Relaxed structures from a DFT study of a Si dangling bond (backed by two Si and one O) near the interface of HfO2/SiO2 on Si(001)

They can include metastable forms and reference structures, such as a clean host or a free molecule. Learned potentials proposed many of the starting structures, and made any amorphous part.

A reaction's end (H5Hf33O130Si122, charge +1), relaxed in r2SCAN:
290
Lattice="10.8885 0 0 0 10.8885 0 1.0762 -0.3654 37.9438" pbc="T T T"
O 2.871 2.726 0.144
O 8.335 8.11 0.201
Si 9.478 9.266 0.249
Si 4.05 3.852 0.271
Si 1.605 1.731 0.402
Si 2.02 7.045 0.358
Si 4.121 9.386 0.405
Si 7.529 1.797 0.55
Si 7.216 6.967 0.484
Si 9.2 3.578 0.591
Si 0.26 8.144 1.53
Si 2.842 0.05 1.601
Si 5.693 2.778 1.64
Si 8.502 0.019 1.7
Si 3.047 5.461 1.705
Si 5.65 8.193 1.732
Si 0.118 2.762 1.843
Si 8.325 5.381 1.788
Si 4.29 1.374 2.963
Si 9.804 6.79 2.987
Si 1.548 9.526 2.987
Si 7.053 9.571 3.034
Si 6.946 4.098 3.15
Si 1.582 4.154 3.056
Si 4.361 6.8 3.116
Si 9.801 1.291 3.182
Si 5.648 0.023 4.373
Si 2.948 2.735 4.365
Si 8.368 2.7 4.432
Si 0.237 5.483 4.429
Si 2.932 8.184 4.376
Si 8.422 8.164 4.358
Si 5.664 5.464 4.524
Si 0.275 10.832 4.483
Si 1.625 1.367 5.779
Si 7.001 1.356 5.775
Si 4.271 4.077 5.794
Si 9.757 4.083 5.766
Si 1.59 6.837 5.774
Si 7.077 6.833 5.796
Si 4.306 9.536 5.754
Si 9.753 9.495 5.789
Si 2.97 0.011 7.149
Si 8.38 -0.009 7.113
Si 0.233 2.719 7.13
Si 5.657 2.725 7.13
Si 2.933 5.467 7.132
Si 5.682 8.187 7.135
Si 8.417 5.444 7.15
Si 0.224 8.149 7.152
Si 4.335 1.371 8.514
Si 9.733 1.355 8.482
Si 1.582 4.109 8.487
Si 7.026 4.078 8.486
Si 4.315 6.806 8.497
Si 9.761 6.802 8.532
Si 1.587 9.518 8.487
Si 7.046 9.541 8.508
Si 11.068 -0.048 9.825
Si 2.977 2.776 9.828
Si 5.71 0.021 9.869
Si 8.359 2.706 9.858
Si 5.692 5.447 9.855
Si 11.115 5.437 9.881
Si 2.965 8.182 9.859
Si 8.387 8.166 9.882
Si 1.592 1.347 11.051
Si 4.371 4.086 11.249
Si 9.7 4.089 11.202
Si 1.595 6.815 11.217
Si 7.021 6.811 11.247
Si 4.372 9.534 11.204
Si 7.04 1.353 11.296
Si 9.721 9.514 11.284
Si 2.985 0.082 12.414
Si 11.047 2.595 12.392
Si 8.361 5.449 12.622
Si 3.045 5.537 12.554
Si 5.694 8.183 12.642
Si 11.139 8.165 12.615
Si 8.335 -0.051 12.702
Si 5.7 2.727 12.681
Si 1.679 3.924 13.522
Si 1.684 9.617 13.768
Si 9.787 1.305 13.941
Si 4.274 1.328 13.953
H 0.595 4.942 14
Si 9.658 6.914 13.991
Si 7.016 4.126 14.074
Si 4.268 6.928 14.065
Si 6.964 9.522 14.177
Si 2.617 2.514 15.116
Si 0.556 0.176 15.187
Si 8.716 2.931 15.209
Si 3.277 8.774 15.249
Si 5.069 10.425 15.279
Si 10.724 5.366 15.351
Si 5.838 5.774 15.351
Si 8.165 7.922 15.514
O 1.541 1.407 15.63
O 9.894 4.02 15.695
O 7.039 6.784 15.815
H 1.045 5.622 16.144
O 2.976 3.4 16.417
O 8.187 2.16 16.542
O 11.199 10.238 16.58
H 5.362 -0.036 16.677
O 5.066 5.427 16.739
O 2.479 8.63 16.703
O 8.883 8.151 16.976
Si 1.283 9.354 17.561
O 6.445 3.557 17.825
O 10.033 5.918 17.844
Si 7.823 2.726 18.024
Si 2.555 3.395 17.989
O 1.032 3.99 18.118
Si 5.291 4.65 18.137
Si 9.77 7.511 18.192
O 11.218 8.229 18.223
O 2.653 1.892 18.541
O 9.178 3.516 18.495
O 3.806 4.207 18.652
Si 10.459 4.527 18.654
O 1.966 10.257 18.707
O 7.391 1.54 18.997
O 5.951 5.557 19.295
Si 2.063 0.766 19.537
O 9.007 7.68 19.625
O 11.45 1.285 19.888
O 6.65 10.082 19.98
O 10.648 4.874 20.197
Si 7.514 0.554 20.266
O 9.118 0.284 20.394
Si 6.378 5.199 20.825
O 2.938 0.604 20.873
Si 10.37 1.05 21.047
O 7.819 4.538 21.089
Si 9.198 7.993 21.222
Hf 5.983 8.822 21.332
O 5.271 4.167 21.44
O 6.377 6.68 21.503
O 10.375 8.963 21.534
O 7.082 1.207 21.665
O 3.243 5.769 21.658
Hf 9.702 4.485 21.848
O 4.129 8.244 21.847
O 10.025 2.448 21.867
O 7.861 8.589 22.038
O 9.319 6.6 22.095
O 1.536 7.704 22.145
O 2.845 3.154 22.169
Si 3.877 4.381 22.199
O 10.995 0.289 22.334
Si 3.003 7.2 22.361
O 5.368 10.302 22.585
Hf 3.149 1.049 22.801
O 11.287 4.825 23.138
Hf 0.677 9.243 23.111
Hf 7.573 6.664 23.34
O 2.564 9.969 23.277
Hf 6.57 0.862 23.556
O 4.899 1.979 23.593
O 1.575 1.82 23.721
O 6.463 5.034 23.814
O 3.827 4.622 23.852
O 8.854 4.878 23.938
Hf 10.423 1.548 23.965
O 8.401 2.002 24
O 3.34 7.231 24.035
O 5.868 7.645 24.022
Hf 4.418 9.217 24.137
Hf 1.835 3.837 24.177
O 11.451 7.843 24.65
Hf 10.421 6.048 24.734
O 10.626 10.613 24.733
O 8.721 7.469 24.789
O 6.208 10.161 24.899
O 3.704 0.347 25.047
Hf 7.491 3.624 25.011
Hf 5.031 5.945 24.982
O 10.993 3.084 25.256
O 1.371 5.494 25.46
O 6.578 1.687 25.551
Hf 4.536 2.214 25.732
O 2.708 3.018 25.895
O 5.577 4.028 25.919
Hf 2.144 7.329 26.009
O 3.706 8.784 26.032
O 6.69 6.285 26.315
O 3.749 6.038 26.502
O 8.592 9.782 26.523
O 9.783 6.006 26.605
Hf 6.806 -0.239 26.769
O 1.446 0.786 26.845
Hf 8.289 7.6 26.789
Hf 10.51 10.431 26.792
O 7.987 3.77 26.901
O 1.269 9.129 26.865
Hf 3.007 10.484 26.909
O 9.914 1.465 27.029
Hf 0.928 2.724 27.162
O 4.684 0.891 27.348
O 6.49 8.818 27.559
Hf 6.501 4.926 27.889
O 9.963 7.954 28.02
O 1.932 6.911 28.066
O 7.258 1.142 28.193
O 10.38 3.924 28.2
O 2.235 3.798 28.316
Hf 8.867 2.506 28.378
O 4.899 3.667 28.437
Hf 3.367 5.481 28.489
O 8.014 6.184 28.543
Hf 9.946 5.864 28.752
O 5.215 6.393 28.843
O 2.761 9.73 28.863
O 10.611 10.343 28.872
Hf 0.825 8.522 28.976
Hf 5.591 1.888 29.206
O 0.917 1.877 29.343
O 7.291 3.483 29.401
Hf 5.759 8.332 29.392
O 5.401 10.488 29.653
O 3.721 1.514 29.894
O 11.061 6.946 30.112
Hf 2.349 2.977 30.2
O 9.27 1.891 30.27
O 2.9 5.12 30.376
O 7.374 8.207 30.372
Hf 3.598 10.369 30.518
Hf 10.892 0.499 30.584
O 9.531 4.675 30.739
O 4.396 8.477 30.887
O 0.914 9.371 30.883
O 5.846 2.509 31.235
Hf 7.922 3.254 31.394
O 1.936 0.868 31.602
O 1.05 3.698 31.651
Si 7.704 8.412 31.94
Si 10.571 4.513 31.957
O 3.498 3.389 32.068
O 7.067 4.935 32.078
Hf 11.158 7.876 32.136
O 9.166 7.853 32.205
O 9.875 0.1 32.273
O 2.389 7.22 32.257
O 7.454 9.961 32.309
Si 4.825 2.605 32.51
Hf 2.509 5.193 32.457
O 7.803 1.717 32.629
O 11.23 5.824 32.621
O 3.201 9.845 32.694
O 6.495 7.598 32.76
Si 8.402 0.255 32.917
O 4.252 1.123 32.883
O 4.718 5.951 32.945
Si 2.738 0.482 32.989
Hf 4.05 7.961 32.957
O 9.756 3.6 33.063
Si 6.368 5.945 33.093
O 5.437 3.318 33.844
O 11.194 8.722 33.931
O 1.919 0.784 34.313
O 2.428 5.203 34.42
O 8.259 0.07 34.542
O 7.179 5.841 34.509
Si 9.978 3.444 34.722
O 3.408 7.624 34.817
O 11.502 2.889 35.071
O 9.252 7.471 35.247
O 3.483 2.543 35.334
O 8.784 2.517 35.258
O 9.634 4.918 35.281
Si 1.951 1.962 35.437
Si 5.11 2.798 35.37
Si 2.436 6.457 35.436
Si 10.751 8.139 35.359
O 6.195 1.572 35.524
Si 8.48 6.062 35.467
Si 7.809 1.246 35.552
O 11.819 6.984 35.739
O 5.44 3.806 36.615
O 10.805 9.226 36.601
O 1.862 1.273 36.906
O 2.871 5.888 36.901
O 7.865 5.993 36.974
O 8.158 0.783 37.055
H 5.849 9.594 37.142
H 10.769 3.646 37.212
O 4.115 7.884 37.878

A reaction's end (H5Hf33O130Si122, charge +1), relaxed in r2SCAN:
290
Lattice="10.8885 0 0 0 10.8885 0 1.0762 -0.3654 37.9438" pbc="T T T"
O 2.859 2.74 0.144
O 8.322 8.124 0.196
Si 9.468 9.277 0.242
Si 4.04 3.864 0.267
Si 1.595 1.742 0.401
Si 2.01 7.054 0.353
Si 4.109 9.397 0.397
Si 7.52 1.807 0.545
Si 7.206 6.978 0.477
Si 9.191 3.589 0.584
Si 0.25 8.156 1.52
Si 2.832 0.061 1.594
Si 5.683 2.79 1.633
Si 8.493 0.03 1.695
Si 3.037 5.473 1.702
Si 5.639 8.205 1.724
Si 0.106 2.775 1.839
Si 8.315 5.392 1.78
Si 4.279 1.387 2.955
Si 9.792 6.805 2.976
Si 1.535 9.539 2.979
Si 7.041 9.584 3.026
Si 6.933 4.111 3.141
Si 1.568 4.168 3.051
Si 4.348 6.814 3.111
Si 9.788 1.305 3.178
Si 8.41 8.176 4.348
Si 5.635 0.037 4.365
Si 2.936 2.748 4.356
Si 8.354 2.715 4.425
Si 0.222 5.502 4.421
Si 2.917 8.199 4.368
Si 0.263 -0.043 4.474
Si 5.651 5.476 4.516
Si 4.29 9.553 5.745
Si 1.612 1.382 5.769
Si 6.985 1.371 5.767
Si 4.257 4.09 5.785
Si 9.738 4.105 5.755
Si 7.063 6.847 5.785
Si 1.577 6.854 5.767
Si 9.74 9.507 5.777
Si 2.957 0.029 7.143
Si 8.366 0.004 7.098
Si 0.22 2.743 7.109
Si 5.64 2.738 7.125
Si 2.92 5.481 7.122
Si 8.395 5.459 7.146
Si 0.21 8.167 7.145
Si 5.666 8.201 7.12
Si 4.318 1.388 8.513
Si 9.72 1.378 8.452
Si 1.569 4.122 8.476
Si 7.002 4.092 8.485
Si 4.306 6.819 8.484
Si 9.747 6.816 8.52
Si 1.576 9.536 8.48
Si 7.028 9.555 8.491
Si 11.065 0.001 9.799
Si 8.345 2.711 9.837
Si 2.959 2.796 9.828
Si 2.959 8.191 9.844
Si 5.695 0.033 9.86
Si 11.101 5.45 9.865
Si 5.66 5.454 9.861
Si 8.37 8.183 9.863
Si 1.573 1.381 11.063
Si 9.699 4.078 11.176
Si 1.586 6.826 11.197
Si 7.006 6.825 11.232
Si 4.361 9.541 11.194
Si 9.692 9.578 11.227
Si 7.022 1.372 11.282
Si 4.319 4.117 11.271
Si 2.977 0.094 12.404
Si 11.043 2.629 12.419
Si 11.135 8.244 12.515
Si 8.342 5.414 12.579
Si 2.974 5.546 12.603
Si 5.681 8.185 12.637
Si 8.32 -0.028 12.693
Si 5.677 2.739 12.664
Si 1.589 3.974 13.647
Si 9.6 7.009 13.793
Si 1.676 9.626 13.758
Si 4.296 1.305 13.944
Si 9.781 1.313 13.938
Si 7.003 4.119 14.064
Si 4.256 6.93 14.062
Si 6.977 9.509 14.164
H 10.669 6.344 14.744
Si 2.647 2.488 15.085
Si 0.551 0.177 15.185
Si 8.709 2.94 15.202
Si 3.273 8.774 15.24
Si 11.17 4.912 15.259
Si 5.834 5.771 15.339
Si 5.083 10.406 15.271
Si 8.189 7.898 15.497
O 1.554 1.396 15.617
O 9.839 4.09 15.67
O 7.054 6.77 15.774
H 0.975 5.638 16.331
O 3.01 3.354 16.408
O 8.195 2.171 16.539
O 11.197 10.239 16.578
H 5.373 -0.047 16.667
O 5.085 5.425 16.737
O 2.477 8.637 16.694
O 8.931 8.091 16.942
Si 1.282 9.355 17.561
O 6.465 3.558 17.839
Si 7.84 2.72 18.032
Si 2.576 3.367 17.979
O 10.042 5.903 17.968
O 1.041 3.949 18.093
Si 5.304 4.647 18.137
Si 9.787 7.491 18.21
O 11.226 8.229 18.229
O 9.204 3.483 18.51
O 2.677 1.874 18.553
O 3.816 4.198 18.64
Si 10.483 4.496 18.687
O 1.968 10.253 18.707
O 7.401 1.522 18.989
O 5.95 5.559 19.298
Si 2.072 0.756 19.546
O 8.995 7.728 19.622
O 0.572 1.282 19.896
O 6.659 10.074 19.983
O 10.716 4.773 20.238
Si 7.523 0.546 20.267
O 9.127 0.278 20.402
Si 6.387 5.192 20.823
O 2.944 0.586 20.881
Si 10.381 1.041 21.056
O 7.829 4.526 21.075
Si 9.194 7.996 21.224
Hf 5.989 8.813 21.334
O 5.28 4.16 21.441
O 6.388 6.671 21.505
O 10.376 8.955 21.553
O 7.086 1.202 21.663
O 3.249 5.759 21.661
O 10.026 2.428 21.889
Hf 9.706 4.468 21.86
O 4.136 8.234 21.852
O 9.313 6.587 22.075
O 1.543 7.696 22.147
O 7.862 8.586 22.052
O 2.852 3.143 22.171
Si 3.885 4.37 22.201
O 11.015 0.28 22.338
Si 3.01 7.19 22.364
O 5.374 10.294 22.586
Hf 3.154 1.039 22.807
O 11.291 4.82 23.149
Hf 0.685 9.233 23.119
Hf 7.581 6.657 23.342
O 2.573 9.957 23.285
Hf 6.576 0.855 23.555
O 4.905 1.972 23.593
O 1.582 1.814 23.729
O 6.47 5.026 23.814
O 3.834 4.611 23.854
O 8.859 4.873 23.944
Hf 10.429 1.539 23.968
O 8.405 1.994 24.006
O 3.347 7.22 24.039
O 5.875 7.636 24.025
Hf 4.426 9.207 24.137
Hf 1.841 3.83 24.18
Hf 10.428 6.038 24.743
O 11.46 7.831 24.656
O 10.63 10.602 24.735
O 8.732 7.462 24.791
O 6.212 10.155 24.9
O 3.709 0.344 25.049
Hf 7.496 3.616 25.014
Hf 5.037 5.936 24.982
O 10.996 3.078 25.259
O 1.378 5.485 25.469
O 6.581 1.68 25.554
Hf 4.541 2.209 25.733
O 2.712 3.012 25.899
O 5.583 4.021 25.921
Hf 2.152 7.322 26.012
O 3.711 8.779 26.033
O 6.697 6.279 26.316
O 3.757 6.032 26.505
O 8.595 9.775 26.525
O 9.786 5.998 26.612
Hf 6.81 -0.244 26.769
O 1.448 0.78 26.846
Hf 8.293 7.594 26.79
Hf 10.514 10.424 26.793
O 7.991 3.764 26.903
O 1.274 9.123 26.866
Hf 3.01 10.479 26.907
O 9.917 1.458 27.03
Hf 0.932 2.719 27.163
O 4.686 0.887 27.35
O 6.492 8.813 27.559
Hf 6.504 4.922 27.89
O 9.968 7.949 28.02
O 1.94 6.907 28.069
O 7.261 1.136 28.195
O 10.383 3.918 28.203
O 2.237 3.793 28.318
Hf 8.87 2.499 28.378
O 4.902 3.664 28.439
Hf 3.372 5.474 28.491
O 8.016 6.18 28.546
Hf 9.949 5.858 28.754
O 5.219 6.388 28.845
O 2.764 9.726 28.863
O 10.614 10.338 28.873
Hf 0.829 8.516 28.976
Hf 5.593 1.883 29.206
O 0.919 1.871 29.344
O 7.293 3.477 29.401
Hf 5.761 8.328 29.391
O 5.402 10.484 29.655
O 3.723 1.51 29.896
O 11.064 6.941 30.113
Hf 2.35 2.972 30.201
O 9.272 1.886 30.272
O 2.902 5.115 30.378
O 7.376 8.206 30.37
Hf 3.599 10.365 30.518
Hf 10.893 0.494 30.584
O 9.531 4.672 30.739
O 4.396 8.473 30.887
O 0.919 9.367 30.883
O 5.846 2.506 31.236
Hf 7.922 3.25 31.393
O 1.938 0.865 31.603
O 1.049 3.695 31.651
Si 7.705 8.409 31.939
Si 10.571 4.511 31.956
O 3.497 3.385 32.069
O 7.066 4.932 32.074
Hf 11.159 7.872 32.134
O 9.167 7.849 32.203
O 9.875 0.096 32.275
O 2.39 7.217 32.256
O 7.454 9.958 32.309
Si 4.825 2.602 32.509
Hf 2.51 5.19 32.456
O 7.803 1.714 32.63
O 11.23 5.821 32.622
O 3.202 9.842 32.695
O 6.495 7.595 32.757
Si 8.402 0.251 32.917
O 4.253 1.121 32.886
O 4.717 5.948 32.944
Si 2.739 0.48 32.99
Hf 4.05 7.958 32.954
O 9.753 3.599 33.062
Si 6.367 5.942 33.089
O 5.436 3.318 33.843
O 11.195 8.722 33.927
O 1.918 0.782 34.313
O 2.426 5.202 34.42
O 8.256 0.069 34.542
O 7.178 5.839 34.505
Si 9.975 3.444 34.72
O 3.408 7.623 34.815
O 11.5 2.889 35.067
O 9.252 7.471 35.242
O 3.48 2.544 35.332
O 8.782 2.517 35.258
O 9.632 4.918 35.28
Si 1.948 1.963 35.433
Si 5.107 2.8 35.367
Si 2.434 6.458 35.433
Si 10.75 8.142 35.354
Si 7.805 1.247 35.55
O 6.192 1.574 35.525
Si 8.479 6.064 35.463
O 11.817 6.988 35.739
O 5.435 3.811 36.611
O 10.799 9.232 36.594
O 1.855 1.277 36.904
O 2.867 5.89 36.9
O 7.86 5.999 36.968
O 8.153 0.784 37.053
H 5.837 9.605 37.134
H 10.764 3.655 37.206
O 4.103 7.896 37.872

A reaction's end (H5Hf33O130Si122, charge +1), relaxed in r2SCAN:
290
Lattice="10.8885 0 0 0 10.8885 0 1.0762 -0.3654 37.9438" pbc="T T T"
O 2.872 2.708 0.139
O 8.336 8.092 0.198
Si 9.475 9.252 0.245
Si 4.047 3.838 0.267
Si 2.017 7.028 0.349
Si 1.602 1.717 0.394
Si 4.12 9.367 0.394
Si 7.526 1.781 0.54
Si 7.213 6.953 0.477
Si 9.198 3.56 0.581
Si 0.258 8.127 1.52
Si 2.84 0.031 1.588
Si 5.691 2.761 1.631
Si 8.497 0.003 1.691
Si 3.041 5.443 1.698
Si 5.647 8.176 1.724
Si 0.114 2.745 1.835
Si 8.322 5.362 1.776
Si 4.289 1.353 2.95
Si 1.578 4.135 3.048
Si 9.802 6.77 2.973
Si 1.548 9.506 2.975
Si 7.051 9.552 3.024
Si 6.944 4.078 3.138
Si 4.357 6.78 3.104
Si 9.799 1.272 3.172
Si 8.421 8.142 4.343
Si 5.645 0.002 4.362
Si 2.945 2.712 4.35
Si 8.365 2.679 4.42
Si 0.23 5.464 4.418
Si 2.929 8.162 4.363
Si 5.66 5.441 4.51
Si 0.272 10.81 4.468
Si 4.305 9.512 5.739
Si 1.624 1.343 5.763
Si 7 1.334 5.763
Si 4.268 4.053 5.777
Si 9.753 4.061 5.753
Si 1.586 6.816 5.761
Si 7.076 6.809 5.777
Si 9.751 9.471 5.772
Si 2.967 -0.017 7.132
Si 8.38 -0.033 7.097
Si 0.232 2.694 7.11
Si 5.653 2.701 7.115
Si 2.927 5.439 7.114
Si 8.409 5.419 7.136
Si 0.222 8.13 7.139
Si 5.683 8.16 7.115
Si 4.335 1.339 8.493
Si 9.739 1.327 8.462
Si 7.021 4.05 8.473
Si 1.581 4.078 8.471
Si 4.315 6.777 8.468
Si 9.761 6.774 8.509
Si 1.585 9.498 8.477
Si 7.049 9.511 8.489
Si 11.079 -0.057 9.821
Si 5.712 -0.008 9.849
Si 2.968 2.729 9.808
Si 8.366 2.674 9.832
Si 5.67 5.415 9.838
Si 2.968 8.146 9.83
Si 11.107 5.404 9.856
Si 8.398 8.144 9.862
Si 1.583 1.34 11.074
Si 4.356 4.036 11.226
Si 9.699 4.05 11.179
Si 1.591 6.789 11.179
Si 7.026 6.769 11.204
Si 4.353 9.514 11.174
Si 7.051 1.318 11.268
Si 9.737 9.496 11.266
Si 2.987 0.053 12.42
Si 11.069 2.618 12.419
Si 2.93 5.406 12.52
Si 5.711 2.686 12.647
Si 8.367 5.421 12.578
Si 11.129 8.111 12.584
Si 5.725 8.191 12.586
Si 8.353 -0.074 12.686
Si 1.529 3.984 13.719
Si 4.452 6.651 13.807
Si 1.666 9.572 13.757
Si 4.304 1.299 13.939
Si 9.807 1.286 13.921
Si 9.754 6.768 13.947
Si 7.081 4.034 14.028
Si 7.036 9.443 14.157
H 3.738 7.496 15.047
Si 2.642 2.485 15.085
Si 10.962 5.144 15.095
Si 0.551 0.162 15.184
Si 8.776 2.902 15.223
Si 5.933 5.649 15.316
Si 5.192 10.444 15.278
Si 3.241 9.025 15.375
Si 8.264 7.808 15.469
O 1.611 1.329 15.615
O 9.882 4.033 15.695
O 7.077 6.723 15.742
H 0.877 5.779 16.163
O 3.043 3.324 16.409
O 8.204 2.14 16.546
O 11.132 10.272 16.595
H 5.486 -0.016 16.674
O 5.089 5.419 16.685
O 2.493 8.843 16.811
O 8.897 8.086 16.955
Si 1.195 9.443 17.637
O 6.495 3.599 17.797
Si 7.851 2.732 18.023
Si 2.584 3.394 17.967
O 10.023 5.912 17.979
O 1.064 3.995 18.078
Si 5.317 4.667 18.108
Si 9.76 7.494 18.217
O 11.197 8.245 18.236
O 9.22 3.479 18.503
O 2.674 1.91 18.574
O 3.833 4.225 18.617
Si 10.496 4.503 18.666
O 1.814 10.334 18.814
O 7.361 1.573 19.007
O 5.955 5.585 19.271
Si 2.034 0.849 19.602
O 8.974 7.746 19.63
O 0.566 1.445 19.964
O 6.66 10.109 19.991
O 10.717 4.77 20.226
Si 7.517 0.588 20.274
O 9.13 0.346 20.38
Si 6.379 5.231 20.806
O 2.93 0.639 20.912
Si 10.355 1.115 21.082
O 7.823 4.573 21.068
Si 9.183 8.032 21.227
Hf 5.982 8.852 21.34
O 5.268 4.205 21.429
O 6.376 6.711 21.488
O 10.363 8.996 21.544
O 7.094 1.223 21.684
O 3.236 5.798 21.658
Hf 9.704 4.516 21.85
O 9.981 2.476 21.943
O 4.126 8.273 21.858
O 9.312 6.627 22.083
O 1.531 7.738 22.142
O 7.853 8.619 22.06
O 2.847 3.182 22.184
Si 3.877 4.412 22.2
O 10.979 0.321 22.348
Si 2.995 7.228 22.363
O 5.359 10.331 22.592
Hf 3.147 1.079 22.837
O 11.285 4.863 23.148
Hf 0.668 9.272 23.117
Hf 7.57 6.685 23.337
O 2.556 9.993 23.294
Hf 6.564 0.883 23.573
O 4.902 2.014 23.612
O 1.562 1.851 23.733
O 6.458 5.057 23.809
O 3.825 4.656 23.852
O 8.847 4.901 23.945
Hf 10.409 1.574 23.99
O 8.386 2.015 24.034
O 3.331 7.257 24.038
O 5.864 7.666 24.02
Hf 4.411 9.237 24.136
Hf 1.833 3.867 24.179
Hf 10.416 6.067 24.742
O 11.446 7.862 24.651
O 10.621 10.626 24.739
O 8.716 7.486 24.792
O 6.201 10.177 24.906
Hf 7.484 3.647 25.014
Hf 5.028 5.969 24.981
O 3.699 0.379 25.052
O 10.984 3.121 25.264
O 1.368 5.518 25.471
O 6.566 1.702 25.576
Hf 4.534 2.239 25.756
O 2.703 3.044 25.897
O 5.574 4.053 25.917
Hf 2.14 7.352 26.007
O 3.702 8.808 26.033
O 6.688 6.3 26.317
O 3.747 6.061 26.502
O 8.584 9.796 26.529
O 9.776 6.022 26.613
Hf 6.796 -0.226 26.776
O 1.438 0.805 26.844
Hf 8.282 7.615 26.792
Hf 10.502 10.446 26.793
O 7.982 3.785 26.904
O 1.262 9.145 26.868
Hf 2.999 10.503 26.911
O 9.907 1.482 27.02
Hf 0.923 2.744 27.16
O 4.677 0.896 27.359
O 6.484 8.826 27.561
Hf 6.493 4.937 27.887
O 9.955 7.969 28.027
O 1.931 6.931 28.069
O 7.258 1.148 28.203
O 10.374 3.937 28.205
O 2.23 3.814 28.316
Hf 8.861 2.517 28.376
O 4.896 3.663 28.42
Hf 3.356 5.499 28.485
O 8.004 6.196 28.547
Hf 9.936 5.876 28.755
O 5.207 6.397 28.844
O 2.752 9.745 28.865
O 10.605 10.359 28.873
Hf 11.705 8.535 28.977
Hf 5.588 1.896 29.208
O 0.914 1.889 29.342
O 7.284 3.493 29.402
Hf 5.754 8.336 29.392
O 5.398 10.492 29.656
O 3.719 1.522 29.898
O 11.057 6.954 30.113
Hf 2.348 2.987 30.197
O 9.267 1.904 30.27
O 2.903 5.128 30.375
O 7.368 8.208 30.372
Hf 3.596 10.376 30.518
Hf 10.888 0.512 30.583
O 9.522 4.685 30.742
O 4.388 8.48 30.886
O 0.906 9.38 30.884
O 5.84 2.518 31.236
Hf 7.916 3.262 31.392
O 1.932 0.875 31.602
O 1.045 3.708 31.645
Si 7.698 8.418 31.939
Si 10.566 4.52 31.956
O 3.491 3.395 32.069
O 7.061 4.943 32.074
Hf 11.151 7.883 32.133
O 9.16 7.861 32.206
O 9.869 0.108 32.27
O 2.382 7.227 32.255
O 7.446 9.969 32.299
Si 4.819 2.611 32.509
Hf 2.503 5.2 32.45
O 7.797 1.724 32.628
O 11.223 5.83 32.622
O 3.197 9.85 32.694
O 6.489 7.606 32.762
Si 8.394 0.26 32.91
O 4.247 1.128 32.882
O 4.712 5.957 32.941
Si 2.733 0.487 32.987
Hf 4.043 7.966 32.955
O 9.754 3.601 33.06
Si 6.362 5.952 33.09
O 5.431 3.322 33.844
O 11.191 8.724 33.931
O 1.913 0.784 34.31
O 2.424 5.2 34.413
O 8.252 0.068 34.534
O 7.173 5.843 34.505
Si 9.974 3.442 34.718
O 3.403 7.622 34.816
O 11.499 2.888 35.069
O 9.248 7.468 35.245
O 3.479 2.542 35.333
O 8.782 2.513 35.257
O 9.629 4.915 35.279
Si 1.946 1.961 35.433
Si 5.106 2.797 35.366
Si 2.431 6.453 35.43
Si 10.748 8.135 35.355
Si 7.804 1.243 35.545
O 6.191 1.571 35.519
Si 8.475 6.06 35.462
O 11.814 6.98 35.736
O 5.436 3.801 36.614
O 10.8 9.22 36.6
O 1.857 1.266 36.9
O 2.865 5.874 36.893
O 8.153 0.771 37.045
O 7.858 5.985 36.967
H 5.851 9.573 37.131
H 10.769 3.629 37.204
O 4.115 7.864 37.871
